Relaxed point defects in Ti6N5 (C2/m)

Each is one defect in a periodic cell, named by the atoms that it adds and removes. Nearby atoms may have rearranged, and its site needn't be the most stable one. Unless it was free, the lattice is the bulk crystal's, which may come from another functional.

One N vacancy (N39Ti48, net moment 0.2 μB), relaxed in r2SCAN:
87
Lattice="9.4368 0 -0.0105 1.9058 8.4781 -5.6527 -1.9058 8.4781 5.6527" pbc="T T T"
Ti 4.69 8.497 -4.766
N 9.462 8.488 -4.718
Ti 2.927 6.371 -3.785
N 7.553 6.361 -3.771
N 2.831 8.489 -3.77
Ti 7.65 8.475 -3.788
N 7.555 10.598 -3.774
Ti 2.958 10.598 -3.721
Ti 5.671 6.359 -2.832
Ti 0.957 8.52 -2.839
Ti 5.686 10.598 -2.836
Ti 0.957 12.675 -2.839
Ti 3.692 4.242 -1.875
N 8.511 4.228 -1.893
Ti 8.416 6.346 -1.878
N 3.789 6.356 -1.892
Ti 3.695 8.478 -1.882
N 8.511 8.47 -1.896
N 3.8 10.598 -1.887
Ti 8.42 10.598 -1.866
Ti 3.695 12.717 -1.882
N 8.511 12.725 -1.896
N 6.602 6.354 -0.951
N 6.602 10.598 -0.952
N 6.602 14.841 -0.951
Ti 1.979 2.12 -0.934
N 6.595 2.12 -0.948
N 1.881 4.23 -0.945
Ti 6.652 4.22 -0.897
Ti 1.926 6.351 -0.895
N 1.886 8.472 -0.943
Ti 6.637 8.479 -0.902
Ti 1.912 10.598 -0.883
N 1.886 12.723 -0.943
Ti 6.637 12.717 -0.902
Ti 1.926 14.844 -0.895
Ti 4.718 2.12 -0.005
N 4.718 4.244 -0.005
Ti 0 4.29 0
N 0 6.354 0
Ti 4.718 6.362 -0.005
Ti 0 8.473 0
N 4.718 8.473 -0.005
N 0 10.598 0
Ti 4.718 10.598 -0.005
Ti 0 12.722 0
N 4.718 12.722 -0.005
N 0 14.841 0
Ti 4.718 14.833 -0.005
Ti 0 16.905 0
N 4.718 16.951 -0.005
N 2.841 2.12 0.938
Ti 7.458 2.12 0.923
Ti 2.784 4.22 0.886
N 7.556 4.23 0.935
N 2.834 6.354 0.94
Ti 7.51 6.351 0.885
Ti 2.799 8.479 0.892
N 7.55 8.472 0.933
N 2.835 10.598 0.942
Ti 7.524 10.598 0.873
Ti 2.799 12.717 0.892
N 7.55 12.723 0.933
N 2.834 14.841 0.94
Ti 7.51 14.844 0.885
N 0.926 4.228 1.882
Ti 5.744 4.242 1.865
Ti 1.021 6.346 1.868
N 5.647 6.356 1.881
N 0.925 8.47 1.885
Ti 5.742 8.478 1.872
Ti 1.017 10.598 1.856
N 5.636 10.598 1.877
N 0.925 12.725 1.885
Ti 5.742 12.717 1.872
Ti 3.765 6.359 2.821
Ti -0.957 8.52 2.839
Ti 3.751 10.598 2.825
Ti -0.957 12.675 2.839
Ti 6.478 10.598 3.71
N 1.884 6.361 3.761
Ti 6.51 6.371 3.775
Ti 1.786 8.475 3.778
N 6.605 8.489 3.76
N 1.882 10.598 3.764
N -0.025 8.488 4.707
Ti 4.746 8.497 4.756
